Relaxed structures: Fm-3m Mg2Ge(111) on Fm-3m BaF2(111)

7 cells of Mg2Ge(111) on 7 of BaF2(111), with [1-32] along [2-31]; the film is strained by −2.9% and −2.9% in the plane and +1.6% along its normal. The learned potential PET-MAD placed the film on the substrate, for up to three pairs of terminations. DFT then relaxed up to 6 Å on each side of the interface, with the rest of the substrate held and the rest of the film rigid, and the same atoms of each slab alone.

The interface (42 Ba, 84 F, 49 Ge and 98 Mg atoms), relaxed in r2SCAN+rVV10:
273
Lattice="-2.1762 11.3079 0 -8.7048 -7.5386 0 0 0 60.48" pbc="T T F"
F -6.528 -3.771 7.372
F -8.704 -0.002 7.372
F -4.352 -0.002 7.372
F -6.528 3.768 7.372
F -2.176 3.768 7.372
F -4.352 7.537 7.372
F -2.176 11.306 7.372
Ba -8.708 -2.518 8.197
Ba -4.355 -2.518 8.197
Ba -6.532 1.251 8.197
Ba -2.179 1.251 8.197
Ba -8.708 5.02 8.197
Ba -4.355 5.02 8.197
Ba -2.179 8.79 8.197
F -8.706 -5.029 9.105
F -6.529 -1.26 9.105
F -2.177 -1.26 9.105
F -8.706 2.509 9.105
F -4.353 2.509 9.105
F -6.529 6.278 9.105
F -2.177 6.278 9.105
F -8.704 -2.511 10.841
F -4.352 -2.511 10.841
F -6.528 1.258 10.841
F -2.175 1.258 10.841
F -8.704 5.028 10.841
F -4.352 5.028 10.841
F -2.175 8.797 10.841
Ba -8.709 -5.026 11.751
Ba -6.533 -1.257 11.751
Ba -2.181 -1.257 11.751
Ba -8.709 2.512 11.751
Ba -4.357 2.512 11.751
Ba -6.533 6.282 11.751
Ba -2.181 6.282 11.751
F -6.529 -3.769 12.652
F -8.705 0 12.652
F -4.352 0 12.652
F 0 0 12.652
F -6.529 3.769 12.652
F -2.176 3.769 12.652
F -4.352 7.539 12.652
F -8.705 -5.026 14.429
F -6.529 -1.256 14.429
F -2.176 -1.256 14.429
F -8.705 2.513 14.429
F -4.352 2.513 14.429
F -6.529 6.282 14.429
F -2.176 6.282 14.429
Ba -6.529 -3.769 15.317
Ba -8.705 0 15.317
Ba -4.352 0 15.317
Ba 0 0 15.317
Ba -6.529 3.769 15.317
Ba -2.176 3.769 15.317
Ba -4.352 7.539 15.317
F -8.705 -2.513 16.206
F -4.352 -2.513 16.206
F -6.529 1.256 16.206
F -2.176 1.256 16.206
F -8.705 5.026 16.206
F -4.352 5.026 16.206
F -2.176 8.795 16.206
F -6.529 -3.769 17.983
F -8.705 0 17.983
F -4.352 0 17.983
F 0 0 17.983
F -6.529 3.769 17.983
F -2.176 3.769 17.983
F -4.352 7.539 17.983
Ba -8.705 -2.513 18.871
Ba -4.352 -2.513 18.871
Ba -6.529 1.256 18.871
Ba -2.176 1.256 18.871
Ba -8.705 5.026 18.871
Ba -4.352 5.026 18.871
Ba -2.176 8.795 18.871
F -8.705 -5.026 19.759
F -6.529 -1.256 19.759
F -2.176 -1.256 19.759
F -8.705 2.513 19.759
F -4.352 2.513 19.759
F -6.529 6.282 19.759
F -2.176 6.282 19.759
F -8.705 -2.513 21.536
F -4.352 -2.513 21.536
F -6.529 1.256 21.536
F -2.176 1.256 21.536
F -8.705 5.026 21.536
F -4.352 5.026 21.536
F -2.176 8.795 21.536
Ba -4.36 2.518 22.343
Ba -8.708 -5.005 22.444
Ba -6.512 -1.262 22.444
Ba -2.132 -1.235 22.434
Ba -6.564 6.29 22.423
Ba -8.693 2.455 22.503
Ba -2.202 6.285 22.466
F -8.682 -0.087 23.327
F -4.379 -0.008 23.334
F -10.795 3.819 23.31
F -4.413 7.546 23.267
F -6.554 -3.739 23.441
F -2.17 3.723 23.363
F -6.55 3.836 23.37
F -4.408 2.52 24.837
F -2.119 8.797 24.903
F -8.69 -5.112 25.148
F -2.295 -1.028 25.057
F -2.287 6.013 25.132
F -6.53 6.442 25.125
F -6.631 -1.161 25.208
F -8.264 2.363 25.303
Ba -4.362 7.826 25.837
Ba -8.962 -0.191 25.932
Ba -10.593 3.646 25.897
Ba -4.347 0.139 26
Ba -6.299 3.943 26.036
Ba -6.593 -3.742 26.092
Ba -2.333 3.548 26.056
F -4.631 -2.207 27.029
F -1.869 0.835 27.018
F -8.447 5.061 26.982
F -4.317 5.535 27.024
F -8.958 -2.876 27.052
F -4.51 2.439 27.288
Mg -1.431 0.048 28.802
Mg -4.052 6.357 28.828
Mg -9.192 -3.36 28.994
Mg -5.071 -1.926 28.966
Mg -8.118 5.126 28.961
Ge -2.5 8.73 29.03
Mg -4.557 2.411 29.181
Mg -8.594 0.874 29.254
Ge -8.375 -5.758 29.82
Ge -7.622 -1.459 29.828
Ge -7.096 2.841 29.847
Ge -6.444 7.033 29.816
Ge -3.693 0.065 29.988
Ge -2.964 4.34 29.976
Mg -9.725 3.181 30.684
Mg -1.55 6.428 30.739
Mg -4.776 9.009 30.664
Mg -6.741 -3.842 30.804
Mg -6.118 0.457 30.876
Mg -2.076 2.057 30.919
Mg -5.532 4.766 30.874
Mg -8.308 -5.799 32.629
Mg -7.69 -1.503 32.624
Mg -7.106 2.795 32.626
Mg -6.447 7.102 32.608
Mg -3.652 0.067 32.672
Mg -3.019 4.399 32.675
Mg -2.405 8.72 32.731
Ge -9.578 3.154 33.541
Ge -6.757 -3.839 33.593
Ge -2.703 -2.253 33.556
Ge -6.146 0.467 33.623
Ge -2.092 2.065 33.642
Ge -5.525 4.763 33.613
Ge -1.473 6.399 33.557
Mg -9.248 -3.49 34.534
Mg -5.207 -1.874 34.534
Mg -1.165 -0.259 34.534
Mg -8.627 0.818 34.534
Mg -4.585 2.434 34.534
Mg -8.005 5.126 34.534
Mg -3.963 6.741 34.534
Mg -6.76 -3.848 36.37
Mg -2.719 -2.233 36.37
Mg -6.139 0.46 36.37
Mg -2.097 2.075 36.37
Mg -9.559 3.152 36.37
Mg -5.517 4.767 36.37
Mg -1.475 6.383 36.37
Ge -9.248 -3.489 37.311
Ge -5.206 -1.873 37.311
Ge -1.165 -0.258 37.311
Ge -8.626 0.819 37.311
Ge -4.585 2.434 37.311
Ge -8.004 5.127 37.311
Ge -3.963 6.742 37.311
Mg -8.316 -5.823 38.254
Mg -7.694 -1.515 38.254
Mg -3.652 0.1 38.254
Mg -7.072 2.793 38.254
Mg -3.031 4.408 38.254
Mg -6.45 7.1 38.254
Mg -2.409 8.716 38.254
Mg -9.248 -3.489 40.09
Mg -5.206 -1.874 40.09
Mg -1.165 -0.258 40.09
Mg -8.626 0.819 40.09
Mg -4.584 2.434 40.09
Mg -8.004 5.126 40.09
Mg -3.963 6.742 40.09
Ge -8.315 -5.822 41.032
Ge -7.694 -1.514 41.032
Ge -3.652 0.101 41.032
Ge -7.072 2.793 41.032
Ge -3.03 4.409 41.032
Ge -6.45 7.101 41.032
Ge -2.408 8.717 41.032
Mg -6.761 -3.849 41.974
Mg -2.72 -2.233 41.974
Mg -6.139 0.459 41.974
Mg -2.098 2.075 41.974
Mg -9.559 3.151 41.974
Mg -5.518 4.767 41.974
Mg -1.476 6.382 41.974
Mg -8.315 -5.822 43.81
Mg -7.693 -1.515 43.81
Mg -3.652 0.101 43.81
Mg -7.071 2.793 43.81
Mg -3.03 4.408 43.81
Mg -6.45 7.101 43.81
Mg -2.408 8.716 43.81
Ge -6.761 -3.848 44.752
Ge -2.719 -2.232 44.752
Ge -6.139 0.46 44.752
Ge -2.098 2.075 44.752
Ge -9.559 3.152 44.752
Ge -5.517 4.768 44.752
Ge -1.476 6.383 44.752
Mg -9.248 -3.49 45.694
Mg -5.207 -1.874 45.694
Mg -1.165 -0.259 45.694
Mg -8.627 0.818 45.694
Mg -4.585 2.434 45.694
Mg -8.005 5.126 45.694
Mg -3.963 6.741 45.694
Mg -6.76 -3.848 47.53
Mg -2.719 -2.233 47.53
Mg -6.139 0.46 47.53
Mg -2.097 2.075 47.53
Mg -9.559 3.152 47.53
Mg -5.517 4.767 47.53
Mg -1.475 6.383 47.53
Ge -9.248 -3.489 48.455
Ge -5.206 -1.873 48.455
Ge -1.165 -0.258 48.455
Ge -8.626 0.819 48.455
Ge -4.584 2.435 48.455
Ge -8.004 5.127 48.455
Ge -3.962 6.742 48.455
Mg -8.314 -5.823 49.418
Mg -7.692 -1.515 49.418
Mg -3.651 0.101 49.418
Mg -7.07 2.793 49.418
Mg -3.029 4.408 49.418
Mg -6.449 7.101 49.418
Mg -2.407 8.716 49.418
Mg -9.246 -3.49 51.223
Mg -5.205 -1.874 51.223
Mg -1.163 -0.259 51.223
Mg -8.625 0.818 51.223
Mg -4.583 2.433 51.223
Mg -8.003 5.126 51.223
Mg -3.961 6.741 51.223
Ge -8.314 -5.824 52.235
Ge -7.692 -1.516 52.235
Ge -3.651 0.099 52.235
Ge -7.07 2.791 52.235
Ge -3.029 4.407 52.235
Ge -6.448 7.099 52.235
Ge -2.407 8.715 52.235
Mg -6.76 -3.85 53.017
Mg -2.719 -2.235 53.017
Mg -6.139 0.458 53.017
Mg -2.097 2.073 53.017
Mg -9.559 3.15 53.017
Mg -5.517 4.766 53.017
Mg -1.475 6.381 53.017

The strained slab of Fm-3m Mg2Ge(111) alone (49 Ge and 98 Mg atoms), relaxed in r2SCAN+rVV10:
147
Lattice="-2.1762 11.3079 0 -8.7048 -7.5386 0 0 0 38.4" pbc="T T F"
Mg -9.271 -3.472 7.235
Mg -5.229 -1.856 7.236
Mg -1.188 -0.241 7.236
Mg -8.649 0.836 7.236
Mg -4.608 2.451 7.236
Mg -8.027 5.143 7.236
Mg -3.986 6.759 7.236
Ge -8.338 -5.805 7.993
Ge -7.716 -1.498 7.994
Ge -3.675 0.118 7.994
Ge -7.094 2.81 7.994
Ge -3.052 4.425 7.993
Ge -6.473 7.118 7.993
Ge -2.431 8.733 7.994
Mg -6.783 -3.831 8.996
Mg -2.741 -2.216 8.996
Mg -6.161 0.477 8.996
Mg -2.119 2.092 8.996
Mg -9.581 3.169 8.996
Mg -5.539 4.785 8.996
Mg -1.498 6.4 8.996
Mg -8.337 -5.805 10.812
Mg -7.715 -1.497 10.812
Mg -3.674 0.118 10.812
Mg -7.094 2.811 10.812
Mg -3.052 4.426 10.812
Mg -6.472 7.119 10.812
Mg -2.43 8.734 10.812
Ge -6.782 -3.83 11.765
Ge -2.741 -2.215 11.765
Ge -6.161 0.478 11.765
Ge -2.119 2.093 11.765
Ge -9.58 3.17 11.765
Ge -5.539 4.786 11.765
Ge -1.497 6.401 11.765
Mg -9.269 -3.471 12.703
Mg -5.228 -1.856 12.703
Mg -1.186 -0.24 12.703
Mg -8.648 0.837 12.703
Mg -4.606 2.452 12.703
Mg -8.026 5.144 12.703
Mg -3.984 6.76 12.703
Mg -6.781 -3.829 14.539
Mg -2.74 -2.214 14.539
Mg -6.16 0.478 14.539
Mg -2.118 2.094 14.539
Mg -9.579 3.171 14.539
Mg -5.538 4.786 14.539
Mg -1.496 6.401 14.539
Ge -9.269 -3.47 15.48
Ge -5.227 -1.855 15.48
Ge -1.186 -0.239 15.48
Ge -8.647 0.838 15.48
Ge -4.606 2.453 15.48
Ge -8.025 5.145 15.48
Ge -3.984 6.761 15.48
Mg -8.337 -5.804 16.423
Mg -7.715 -1.497 16.423
Mg -3.673 0.119 16.423
Mg -7.093 2.811 16.423
Mg -3.051 4.426 16.423
Mg -6.471 7.119 16.423
Mg -2.43 8.734 16.423
Mg -9.268 -3.47 18.259
Mg -5.227 -1.855 18.259
Mg -1.185 -0.24 18.259
Mg -8.647 0.837 18.259
Mg -4.605 2.453 18.259
Mg -8.025 5.145 18.259
Mg -3.983 6.76 18.259
Ge -8.336 -5.803 19.201
Ge -7.714 -1.496 19.201
Ge -3.673 0.12 19.201
Ge -7.093 2.812 19.201
Ge -3.051 4.428 19.201
Ge -6.471 7.12 19.201
Ge -2.429 8.735 19.201
Mg -6.782 -3.83 20.143
Mg -2.741 -2.215 20.143
Mg -6.16 0.478 20.143
Mg -2.119 2.093 20.143
Mg -9.58 3.17 20.143
Mg -5.539 4.786 20.143
Mg -1.497 6.401 20.143
Mg -8.336 -5.804 21.979
Mg -7.714 -1.496 21.979
Mg -3.673 0.119 21.979
Mg -7.092 2.812 21.979
Mg -3.051 4.427 21.979
Mg -6.471 7.119 21.979
Mg -2.429 8.735 21.979
Ge -6.782 -3.829 22.921
Ge -2.74 -2.214 22.921
Ge -6.16 0.479 22.921
Ge -2.118 2.094 22.921
Ge -9.58 3.171 22.921
Ge -5.538 4.786 22.921
Ge -1.497 6.402 22.921
Mg -9.269 -3.471 23.863
Mg -5.228 -1.856 23.863
Mg -1.186 -0.24 23.863
Mg -8.648 0.837 23.863
Mg -4.606 2.452 23.863
Mg -8.026 5.144 23.863
Mg -3.984 6.76 23.863
Mg -6.781 -3.829 25.699
Mg -2.74 -2.214 25.699
Mg -6.16 0.478 25.699
Mg -2.118 2.094 25.699
Mg -9.579 3.171 25.699
Mg -5.538 4.786 25.699
Mg -1.496 6.401 25.699
Ge -9.268 -3.47 26.625
Ge -5.227 -1.855 26.625
Ge -1.185 -0.239 26.625
Ge -8.647 0.838 26.625
Ge -4.605 2.453 26.625
Ge -8.025 5.146 26.625
Ge -3.983 6.761 26.625
Mg -8.335 -5.804 27.587
Mg -7.713 -1.496 27.587
Mg -3.671 0.119 27.587
Mg -7.091 2.812 27.587
Mg -3.05 4.427 27.587
Mg -6.469 7.119 27.587
Mg -2.428 8.735 27.587
Mg -9.267 -3.471 29.392
Mg -5.226 -1.856 29.392
Mg -1.184 -0.24 29.392
Mg -8.646 0.837 29.392
Mg -4.604 2.452 29.392
Mg -8.024 5.144 29.392
Mg -3.982 6.76 29.392
Ge -8.335 -5.805 30.404
Ge -7.713 -1.498 30.404
Ge -3.671 0.118 30.404
Ge -7.091 2.81 30.404
Ge -3.05 4.425 30.404
Ge -6.469 7.118 30.404
Ge -2.428 8.733 30.404
Mg -6.781 -3.831 31.186
Mg -2.74 -2.216 31.186
Mg -6.16 0.476 31.186
Mg -2.118 2.092 31.186
Mg -9.579 3.169 31.186
Mg -5.538 4.784 31.186
Mg -1.496 6.399 31.186
